Relaxed structures from a DFT study of the aqueous equilibrium [Zn(H2O)6]²⁺ + C7H5O2⁻ ⇌ [Zn(C7H5O2)(H2O)5]⁺ + H2O; ligand, in any protonation state: benzoate

They can include metastable forms and fragments. Learned potentials proposed many of the starting structures.

A dissolved species (7 C, 15 H, 7 O and 1 Zn atoms, charge +1, singlet), relaxed in B3LYP-D4 in a continuum of water:
30
pbc="F F F"
Zn 0.338 0.229 -2.128
O -0.092 0.176 -0.131
C 0.418 -0.581 0.761
C -0.091 -0.419 2.167
C 0.422 -1.22 3.2
C -0.051 -1.076 4.506
C -1.042 -0.129 4.792
C -1.557 0.673 3.767
C -1.085 0.529 2.461
O 1.306 -1.443 0.529
H 1.194 -1.958 2.975
H 0.354 -1.704 5.303
H -1.412 -0.017 5.814
H -2.331 1.413 3.987
H -1.485 1.153 1.661
O -0.889 1.977 -2.311
O 1.716 -1.376 -2.038
O 0.542 0.338 -4.262
O 2.022 1.55 -1.823
O -1.306 -1.121 -2.522
H -1.542 1.941 -3.03
H -1.404 2.16 -1.508
H 1.389 -2.182 -2.468
H 1.658 -1.545 -1.045
H 1.24 -0.241 -4.61
H 0.762 1.225 -4.591
H 2.832 1.259 -2.272
H 1.873 2.46 -2.13
H -1.918 -1.188 -1.771
H -1.86 -0.882 -3.283

A dissolved species (7 C, 13 H, 6 O and 1 Zn atoms, charge +1, singlet), relaxed in B3LYP-D4 in a continuum of water:
27
pbc="F F F"
Zn -0.389 0.053 2.144
O -0.184 -1.089 0.313
C 0.043 -0.013 -0.325
C 0.306 -0.045 -1.791
C 0.313 -1.268 -2.482
C 0.561 -1.297 -3.855
C 0.805 -0.105 -4.548
C 0.8 1.117 -3.865
C 0.552 1.148 -2.492
O 0.045 1.092 0.306
H 0.123 -2.195 -1.938
H 0.566 -2.251 -4.387
H 1 -0.129 -5.623
H 0.99 2.047 -4.405
H 0.547 2.098 -1.955
O 1.695 -0.162 2.589
O -0.538 1.723 3.412
O -2.521 0.194 1.964
O -0.701 -1.484 3.539
H 1.96 0.114 3.483
H -2.892 -0.459 1.349
H -0.087 -2.233 3.457
H -1.153 1.619 4.158
H 2.272 0.334 1.986
H -1.591 -1.872 3.528
H 0.302 2.008 3.808
H -2.823 1.055 1.63

A dissolved species (7 C, 11 H, 5 O and 1 Zn atoms, charge +1, singlet), relaxed in B3LYP-D4 in a continuum of water:
24
pbc="F F F"
Zn 0.824 -0.422 2.194
O 1.154 0.45 0.208
C 0.014 -0.006 -0.107
C -0.556 0.204 -1.463
C 0.171 0.921 -2.428
C -0.364 1.121 -3.701
C -1.628 0.607 -4.018
C -2.355 -0.109 -3.06
C -1.823 -0.311 -1.786
O -0.649 -0.657 0.775
H 1.155 1.32 -2.176
H 0.203 1.679 -4.449
H -2.046 0.764 -5.015
H -3.341 -0.51 -3.307
H -2.386 -0.868 -1.036
O 2.535 -1.527 2.227
O -0.098 -1.514 3.686
O 0.999 1.34 3.21
H 0.264 -1.426 4.583
H 3.311 -1.119 1.806
H 1.213 1.28 4.157
H -1.054 -1.363 3.772
H 2.835 -1.842 3.097
H 1.622 1.984 2.833

A dissolved species (7 C, 15 H, 7 O and 1 Zn atoms, charge +1, singlet), relaxed in B3LYP-D4 in a continuum of water:
30
pbc="F F F"
Zn 1.598 1.457 -0.304
O -0.104 0.315 -0.338
C -0.38 -0.549 0.562
C -1.621 -1.372 0.37
C -1.967 -2.354 1.312
C -3.119 -3.124 1.136
C -3.935 -2.918 0.018
C -3.596 -1.941 -0.925
C -2.444 -1.171 -0.751
O 0.337 -0.735 1.584
H -1.329 -2.511 2.183
H -3.381 -3.887 1.874
H -4.836 -3.521 -0.119
H -4.232 -1.778 -1.798
H -2.177 -0.409 -1.484
O 0.532 3.236 -0.81
O 1.268 1.846 1.795
O 1.89 1.081 -2.382
O 3.415 2.576 -0.331
O 2.799 -0.242 0.339
H 0.464 3.877 -0.084
H 0.894 3.734 -1.561
H 0.947 0.955 2.066
H 2.081 2.001 2.303
H 1.484 0.253 -2.687
H 2.818 1.036 -2.665
H 3.325 3.505 -0.063
H 4.11 2.209 0.24
H 3.02 -0.859 -0.377
H 2.138 -0.71 0.896

A dissolved species with 12 outer waters (7 C, 39 H, 19 O and 1 Zn atoms, charge +1, singlet), relaxed in B3LYP-D4 in a continuum of water:
66
pbc="F F F"
Zn 0.814 0.125 -0.508
O 0.695 0.005 1.586
C 1.204 -0.889 2.351
C 0.667 -0.98 3.75
C 1.41 -1.633 4.747
C 0.913 -1.728 6.048
C -0.339 -1.184 6.362
C -1.09 -0.543 5.37
C -0.587 -0.434 4.072
O 2.108 -1.682 1.992
H 2.383 -2.06 4.498
H 1.502 -2.228 6.82
H -0.73 -1.263 7.379
H -2.071 -0.125 5.61
H -1.174 0.062 3.3
O -0.469 1.832 -0.623
O 2.172 -1.558 -0.628
O 0.877 0.112 -2.694
O 2.524 1.369 -0.386
O -0.874 -1.163 -0.605
H -0.906 1.85 -1.508
H -1.195 1.867 0.041
H 1.656 -2.344 -0.94
H 2.296 -1.697 0.356
H 1.742 0.495 -2.98
H 0.168 0.712 -3.035
H 2.921 1.515 -1.271
H 2.349 2.26 0.015
H -1.532 -1.024 0.123
H -1.393 -1.032 -1.436
O -2.292 3.158 -5.172
H -2.476 4.061 -4.87
H -1.644 3.268 -5.887
O -2.858 -0.693 1.175
H -2.738 0.268 1.369
H -2.82 -1.144 2.032
O -2.308 1.964 1.45
H -1.56 2.26 2.024
H -2.966 2.675 1.466
O -4.359 -1.667 -1.013
H -4.574 -2.595 -0.835
H -3.898 -1.352 -0.203
O -0.073 -2.259 -3.836
H 0.358 -1.428 -3.527
H 0.325 -2.458 -4.696
O -1.386 1.516 -3.153
H -1.712 2.1 -3.877
H -1.937 0.702 -3.148
O -2.445 -0.978 -2.852
H -1.962 -1.676 -3.332
H -3.188 -1.383 -2.345
O 1.988 3.696 0.916
H 1.519 4.337 0.361
H 1.305 3.355 1.544
O 0.397 -3.514 -1.396
H -0.211 -2.884 -0.955
H 0.291 -3.269 -2.343
O 4.39 -1.317 -2.223
H 5.189 -1.303 -1.676
H 3.642 -1.448 -1.588
O 0.136 2.468 2.546
H 0.287 2.498 3.503
H 0.362 1.541 2.27
O 3.405 1.077 -2.995
H 3.916 0.245 -2.821
H 3.853 1.541 -3.718

A dissolved species with 12 outer waters (7 C, 37 H, 18 O and 1 Zn atoms, charge +1, singlet), relaxed in B3LYP-D4 in a continuum of water:
63
pbc="F F F"
Zn 0.536 -0.21 0.183
O 1.116 -1.004 -1.803
C 1.096 0.16 -2.304
C 1.347 0.381 -3.752
C 1.672 -0.7 -4.589
C 1.91 -0.485 -5.947
C 1.826 0.807 -6.478
C 1.504 1.888 -5.648
C 1.267 1.677 -4.289
O 0.865 1.153 -1.534
H 1.739 -1.705 -4.174
H 2.164 -1.328 -6.594
H 2.013 0.974 -7.542
H 1.438 2.897 -6.062
H 1.016 2.516 -3.64
O 2.635 -0.142 0.667
O 0.246 1.28 1.611
O -1.469 -0.348 -0.488
O 0.265 -1.866 1.419
H 2.708 0.073 1.625
H -2.017 -1.087 -0.134
H 0.034 -2.686 0.893
H -0.67 1.329 1.994
H 3.027 0.637 0.203
H -0.561 -1.669 1.946
H 0.866 1.133 2.36
H -2.014 0.471 -0.392
O -1.953 -1.329 2.858
H -1.647 -1.512 3.779
H -2.127 -0.361 2.79
O 0.19 -3.454 -2.548
H -0.531 -3.356 -3.187
H 0.531 -2.54 -2.402
O -3.092 3.237 4.274
H -3.31 2.844 5.134
H -2.396 3.883 4.473
O -2.312 1.359 2.416
H -2.588 2.037 3.078
H -2.646 1.659 1.541
O -2.914 -2.455 0.586
H -2.751 -2.168 1.515
H -3.874 -2.529 0.484
O 2.259 0.504 3.331
H 2.842 0.955 3.959
H 2.109 -0.407 3.682
O 1.587 -2.09 3.825
H 2.255 -2.786 3.917
H 1.234 -2.165 2.905
O -0.632 -3.964 0.027
H -1.542 -3.609 0.111
H -0.385 -3.825 -0.92
O -2.818 2.011 -0.208
H -3.663 2.12 -0.669
H -2.158 2.57 -0.698
O 3.366 2.113 -0.769
H 2.457 2.045 -1.129
H 3.358 2.906 -0.212
O -0.784 -1.993 5.251
H -0.721 -1.284 5.909
H 0.116 -2.055 4.853
O -0.813 3.305 -1.486
H -1.023 3.628 -2.375
H -0.182 2.56 -1.625
